Relaxed surfaces of SrCu3Ru4O12 (Im-3)

Miller indices refer to the conventional cell with roughly a = 7.5 Å. A slab's termination, or an adsorbate's site, needn't be the most stable one. Unless it was free, the lattice is the bulk crystal's, which may come from another functional.

A (100) slab (9 Cu, 36 O, 12 Ru and 3 Sr atoms, net moment 10.3 μB), relaxed in RPBE with the first 32 atoms held:
60
Lattice="7.5669 0 0 0 7.5669 0 0 0 25.4238" pbc="T T F"
O 2.138 0 6.442
O 5.437 0 6.429
O 3.789 2.262 6.616
O 3.789 5.305 6.616
Ru 1.943 1.773 7.084
Ru 5.627 1.77 7.085
Ru 1.943 5.794 7.084
Ru 5.627 5.797 7.085
O 1.502 3.783 7.396
O 6.073 3.783 7.403
O 0.003 1.408 7.482
O 0.003 6.159 7.482
Cu 0.002 3.783 8.793
Sr 3.787 3.783 8.849
Cu 0.002 0 8.877
O 2.489 1.429 8.944
O 5.09 1.421 8.939
O 2.489 6.138 8.944
O 5.09 6.146 8.939
Cu 3.786 0 8.999
O 1.445 3.783 10.233
O 6.122 3.783 10.233
O 0 1.327 10.352
O 0 6.24 10.352
Ru 1.892 1.892 10.799
Ru 5.675 1.892 10.799
Ru 1.892 5.675 10.799
Ru 5.675 5.675 10.799
O 3.783 2.457 11.245
O 3.783 5.11 11.245
O 2.338 0 11.364
O 5.229 0 11.364
Cu 3.784 0 12.671
Sr 7.543 0 12.712
O 6.211 2.349 12.721
O 1.335 2.366 12.69
Cu 3.831 3.783 12.677
Cu 7.542 3.783 12.678
O 1.335 5.201 12.69
O 6.211 5.218 12.721
O 2.313 0 13.952
O 5.247 0 13.994
O 3.796 2.448 14.124
O 3.796 5.119 14.124
Ru 1.958 1.908 14.542
Ru 1.958 5.659 14.542
Ru 5.613 1.844 14.667
Ru 5.613 5.723 14.667
O 7.541 1.414 15.099
O 7.541 6.153 15.099
O 1.709 3.783 15.33
O 5.86 3.783 15.416
Cu 0.018 3.783 16.065
Cu 0.83 0 16.166
O 4.984 1.439 16.418
O 4.984 6.128 16.418
Cu 3.73 0 16.476
O 2.312 1.34 16.458
O 2.312 6.227 16.458
Sr 3.765 3.783 16.65

A (100) slab (9 Cu, 36 O, 12 Ru and 3 Sr atoms, net moment 10.1 μB), relaxed in RPBE with the first 28 atoms held:
60
Lattice="7.5669 0 0 0 7.5669 0 0 0 25.4238" pbc="T T F"
Sr 3.771 3.783 6.279
Cu 3.733 0 6.45
O 2.312 1.34 6.459
O 4.986 1.441 6.516
O 4.986 6.126 6.516
O 2.312 6.227 6.459
Cu 0.827 0 6.751
Cu 0.015 3.783 6.87
O 5.86 3.783 7.525
O 1.71 3.783 7.595
O 7.541 1.417 7.819
O 7.541 6.15 7.819
Ru 5.617 1.843 8.269
Ru 5.617 5.724 8.269
Ru 1.956 1.902 8.374
Ru 1.956 5.665 8.374
O 3.794 2.443 8.803
O 3.794 5.124 8.803
O 5.257 0 8.934
O 2.313 0 8.959
Sr 0 0 10.233
Cu 3.783 0 10.233
O 1.327 2.338 10.233
O 6.24 2.338 10.233
Cu 0 3.783 10.233
Cu 3.783 3.783 10.233
O 1.327 5.229 10.233
O 6.24 5.229 10.233
O 2.331 0 11.574
O 5.232 0 11.565
O 3.785 2.462 11.682
O 3.785 5.105 11.682
Ru 1.865 1.916 12.124
Ru 5.702 1.919 12.111
Ru 5.702 5.648 12.111
Ru 1.865 5.651 12.124
O 7.565 1.339 12.583
O 7.565 6.228 12.583
O 1.453 3.783 12.796
O 6.11 3.783 12.792
Cu 3.788 0 13.894
O 2.482 1.432 13.978
O 5.099 1.426 13.978
O 2.482 6.135 13.978
O 5.099 6.141 13.978
Cu 7.566 0 14.059
Sr 3.788 3.783 14.074
Cu 0.001 3.783 14.198
O 0.002 1.41 15.453
O 0.002 6.157 15.453
O 1.501 3.783 15.577
O 6.073 3.783 15.569
Ru 1.946 1.774 15.843
Ru 5.623 1.771 15.838
Ru 1.946 5.793 15.843
Ru 5.623 5.796 15.838
O 3.789 2.263 16.306
O 3.789 5.304 16.306
O 2.146 0 16.476
O 5.427 0 16.484

A (100) slab with S added as an adsorbate (9 Cu, 36 O, 12 Ru, 1 S and 3 Sr atoms, net moment 8.8 μB), relaxed in RPBE with the first 32 atoms held:
61
Lattice="7.5669 0 0 0 7.5669 0 0 0 25.4238" pbc="T T F"
O 2.138 0 6.442
O 5.437 0 6.429
O 3.789 2.262 6.616
O 3.789 5.305 6.616
Ru 1.943 1.773 7.084
Ru 5.627 1.77 7.085
Ru 1.943 5.794 7.084
Ru 5.627 5.797 7.085
O 1.502 3.783 7.396
O 6.073 3.783 7.403
O 0.003 1.408 7.482
O 0.003 6.159 7.482
Cu 0.002 3.783 8.793
Sr 3.787 3.783 8.849
Cu 0.002 0 8.877
O 2.489 1.429 8.944
O 5.09 1.421 8.939
O 2.489 6.138 8.944
O 5.09 6.146 8.939
Cu 3.786 0 8.999
O 1.445 3.783 10.233
O 6.122 3.783 10.233
O 0 1.327 10.352
O 0 6.24 10.352
Ru 1.892 1.892 10.799
Ru 5.675 1.892 10.799
Ru 1.892 5.675 10.799
Ru 5.675 5.675 10.799
O 3.783 2.457 11.245
O 3.783 5.11 11.245
O 2.338 0 11.364
O 5.229 0 11.364
O 1.324 2.368 12.663
O 6.191 2.371 12.683
Cu 3.8 3.793 12.691
Cu 7.549 3.803 12.674
O 1.335 5.232 12.715
O 6.216 5.22 12.723
Sr 0 7.551 12.696
Cu 3.782 7.552 12.694
O 2.336 0.016 14.026
O 5.266 7.546 13.974
O 3.781 2.474 14.145
O 3.787 5.118 14.153
Ru 1.903 1.937 14.521
Ru 5.633 1.863 14.608
Ru 1.914 5.678 14.636
Ru 5.67 5.673 14.641
O 7.557 1.359 14.883
O 7.565 6.163 15.146
O 1.559 3.781 15.246
O 6.039 3.763 15.367
O 5.064 1.415 16.363
O 2.452 6.122 16.431
O 5.113 6.116 16.402
Cu 0.091 0.025 16.455
Cu 7.548 3.229 16.495
Sr 3.799 3.839 16.548
Cu 3.795 7.509 16.465
O 2.407 1.539 16.563
S 1.05 1.623 17.653

A (100) slab with S added as an adsorbate (9 Cu, 36 O, 12 Ru, 1 S and 3 Sr atoms, net moment 7.9 μB), relaxed in RPBE with the first 32 atoms held:
61
Lattice="7.5669 0 0 0 7.5669 0 0 0 25.4238" pbc="T T F"
O 2.138 0 6.442
O 5.437 0 6.429
O 3.789 2.262 6.616
O 3.789 5.305 6.616
Ru 1.943 1.773 7.084
Ru 5.627 1.77 7.085
Ru 1.943 5.794 7.084
Ru 5.627 5.797 7.085
O 1.502 3.783 7.396
O 6.073 3.783 7.403
O 0.003 1.408 7.482
O 0.003 6.159 7.482
Cu 0.002 3.783 8.793
Sr 3.787 3.783 8.849
Cu 0.002 0 8.877
O 2.489 1.429 8.944
O 5.09 1.421 8.939
O 2.489 6.138 8.944
O 5.09 6.146 8.939
Cu 3.786 0 8.999
O 1.445 3.783 10.233
O 6.122 3.783 10.233
O 0 1.327 10.352
O 0 6.24 10.352
Ru 1.892 1.892 10.799
Ru 5.675 1.892 10.799
Ru 1.892 5.675 10.799
Ru 5.675 5.675 10.799
O 3.783 2.457 11.245
O 3.783 5.11 11.245
O 2.338 0 11.364
O 5.229 0 11.364
Cu 3.788 0.013 12.687
Sr 7.555 0.015 12.704
O 6.209 2.335 12.705
O 1.339 2.365 12.697
Cu 3.804 3.774 12.696
Cu 7.558 3.77 12.665
O 1.348 5.198 12.684
O 6.233 5.219 12.676
O 2.315 0.012 13.962
O 5.237 7.547 14.028
O 3.767 2.469 14.17
O 3.804 5.106 14.155
Ru 1.965 5.647 14.546
Ru 1.902 1.932 14.574
Ru 5.685 5.631 14.56
Ru 5.653 1.854 14.679
O 7.561 6.143 15.034
O 7.54 1.378 15.069
O 6 3.759 15.203
O 1.528 3.791 15.354
Cu 0.834 7.546 16.214
O 5.035 1.468 16.432
O 2.352 6.206 16.438
Cu 3.757 0.035 16.507
O 2.296 1.368 16.455
Cu 7.557 4.25 16.49
O 5.145 5.99 16.522
Sr 3.754 3.71 16.621
S 6.179 5.413 17.788

A (100) slab with S added as an adsorbate (9 Cu, 36 O, 12 Ru, 1 S and 3 Sr atoms, net moment 10.1 μB), relaxed in RPBE with the first 28 atoms held:
61
Lattice="7.5669 0 0 0 7.5669 0 0 0 25.4238" pbc="T T F"
Sr 3.771 3.783 6.279
Cu 3.733 0 6.45
O 2.312 1.34 6.459
O 4.986 1.441 6.516
O 4.986 6.126 6.516
O 2.312 6.227 6.459
Cu 0.827 0 6.751
Cu 0.015 3.783 6.87
O 5.86 3.783 7.525
O 1.71 3.783 7.595
O 7.541 1.417 7.819
O 7.541 6.15 7.819
Ru 5.617 1.843 8.269
Ru 5.617 5.724 8.269
Ru 1.956 1.902 8.374
Ru 1.956 5.665 8.374
O 3.794 2.443 8.803
O 3.794 5.124 8.803
O 5.257 0 8.934
O 2.313 0 8.959
Sr 0 0 10.233
Cu 3.783 0 10.233
O 1.327 2.338 10.233
O 6.24 2.338 10.233
Cu 0 3.783 10.233
Cu 3.783 3.783 10.233
O 1.327 5.229 10.233
O 6.24 5.229 10.233
O 5.246 7.561 11.522
O 2.337 0.001 11.582
O 3.763 2.455 11.672
O 3.794 5.1 11.7
Ru 5.648 1.894 12.128
Ru 1.889 5.639 12.133
Ru 5.689 5.646 12.111
Ru 1.884 1.907 12.157
O 0.003 6.211 12.545
O 7.552 1.334 12.555
O 1.456 3.772 12.775
O 6.095 3.793 12.784
Cu 3.768 0.083 13.949
O 5.096 1.441 13.875
O 2.436 1.482 14.037
O 2.515 6.14 13.969
O 5.126 6.238 13.997
Cu 7.522 7.562 13.984
Cu 0.022 3.829 14.17
Sr 3.856 3.621 14.261
O 7.344 1.369 15.381
O 0.065 6.228 15.374
O 6.143 4.067 15.483
O 1.512 3.757 15.555
Ru 1.966 5.808 15.809
Ru 5.684 5.805 15.823
Ru 1.535 1.762 16.108
O 3.792 5.398 16.294
O 2.144 0.042 16.446
Ru 6.056 1.183 16.88
O 4.553 2.001 16.928
O 5.937 6.959 17.333
S 0.273 2.089 17.966

A (100) slab with S added as an adsorbate (9 Cu, 36 O, 12 Ru, 1 S and 3 Sr atoms, net moment 11.4 μB), relaxed in RPBE with the first 32 atoms held:
61
Lattice="7.5669 0 0 0 7.5669 0 0 0 25.4238" pbc="T T F"
O 2.138 0 6.442
O 5.437 0 6.429
O 3.789 2.262 6.616
O 3.789 5.305 6.616
Ru 1.943 1.773 7.084
Ru 5.627 1.77 7.085
Ru 1.943 5.794 7.084
Ru 5.627 5.797 7.085
O 1.502 3.783 7.396
O 6.073 3.783 7.403
O 0.003 1.408 7.482
O 0.003 6.159 7.482
Cu 0.002 3.783 8.793
Sr 3.787 3.783 8.849
Cu 0.002 0 8.877
O 2.489 1.429 8.944
O 5.09 1.421 8.939
O 2.489 6.138 8.944
O 5.09 6.146 8.939
Cu 3.786 0 8.999
O 1.445 3.783 10.233
O 6.122 3.783 10.233
O 0 1.327 10.352
O 0 6.24 10.352
Ru 1.892 1.892 10.799
Ru 5.675 1.892 10.799
Ru 1.892 5.675 10.799
Ru 5.675 5.675 10.799
O 3.783 2.457 11.245
O 3.783 5.11 11.245
O 2.338 0 11.364
O 5.229 0 11.364
Sr 0.003 0 12.681
Cu 3.79 0 12.685
O 1.368 2.364 12.673
O 6.22 2.371 12.707
Cu 0.011 3.783 12.663
Cu 3.794 3.783 12.727
O 1.368 5.203 12.673
O 6.22 5.196 12.707
O 2.316 0 13.986
O 5.228 0 14.036
O 3.8 2.447 14.231
O 3.8 5.12 14.231
Ru 1.917 1.881 14.565
Ru 5.685 1.872 14.575
Ru 1.917 5.686 14.565
Ru 5.685 5.695 14.575
O 0.003 1.424 14.956
O 0.003 6.143 14.956
O 1.615 3.783 15.288
O 5.838 3.783 15.441
Cu 7.542 3.783 16.15
Cu 0.555 0 16.477
O 2.298 1.46 16.477
O 2.298 6.107 16.477
Cu 3.529 0 16.572
Sr 3.643 3.783 16.579
O 5.311 1.255 16.696
O 5.311 6.312 16.696
S 6.116 0 17.375

A (100) slab (9 Cu, 36 O, 12 Ru and 3 Sr atoms, net moment 8.1 μB), relaxed in RPBE with the first 28 atoms held:
60
Lattice="7.5669 0 0 0 7.5669 0 0 0 25.4238" pbc="T T F"
Sr 3.771 3.783 6.279
Cu 3.733 0 6.45
O 2.312 1.34 6.459
O 4.986 1.441 6.516
O 4.986 6.126 6.516
O 2.312 6.227 6.459
Cu 0.827 0 6.751
Cu 0.015 3.783 6.87
O 5.86 3.783 7.525
O 1.71 3.783 7.595
O 7.541 1.417 7.819
O 7.541 6.15 7.819
Ru 5.617 1.843 8.269
Ru 5.617 5.724 8.269
Ru 1.956 1.902 8.374
Ru 1.956 5.665 8.374
O 3.794 2.443 8.803
O 3.794 5.124 8.803
O 5.257 0 8.934
O 2.313 0 8.959
Sr 0 0 10.233
Cu 3.783 0 10.233
O 1.327 2.338 10.233
O 6.24 2.338 10.233
Cu 0 3.783 10.233
Cu 3.783 3.783 10.233
O 1.327 5.229 10.233
O 6.24 5.229 10.233
O 2.343 0.001 11.589
O 5.249 7.56 11.551
O 3.771 2.448 11.673
O 3.778 5.094 11.688
Ru 1.868 1.931 12.13
Ru 5.688 1.909 12.122
Ru 1.879 5.64 12.134
Ru 5.695 5.64 12.108
O 7.555 1.355 12.549
O 0 6.224 12.55
O 1.454 3.788 12.807
O 6.111 3.793 12.796
Cu 3.742 0.039 13.904
O 5.036 6.126 13.935
Cu 7.54 0.019 13.982
O 2.438 1.477 14.006
O 5.059 1.488 13.956
O 2.429 6.189 13.997
Sr 3.835 3.754 14.203
Cu 7.556 3.841 14.247
O 7.377 1.368 15.416
O 0.006 6.232 15.373
O 1.493 3.769 15.611
O 6.036 4.134 15.557
Ru 1.816 1.76 15.845
Ru 5.629 5.932 15.817
Ru 1.914 5.834 15.862
Ru 5.493 1.187 15.988
O 3.817 1.951 16.334
O 3.727 5.425 16.318
O 1.988 0.022 16.537
O 5.749 7.329 17.134
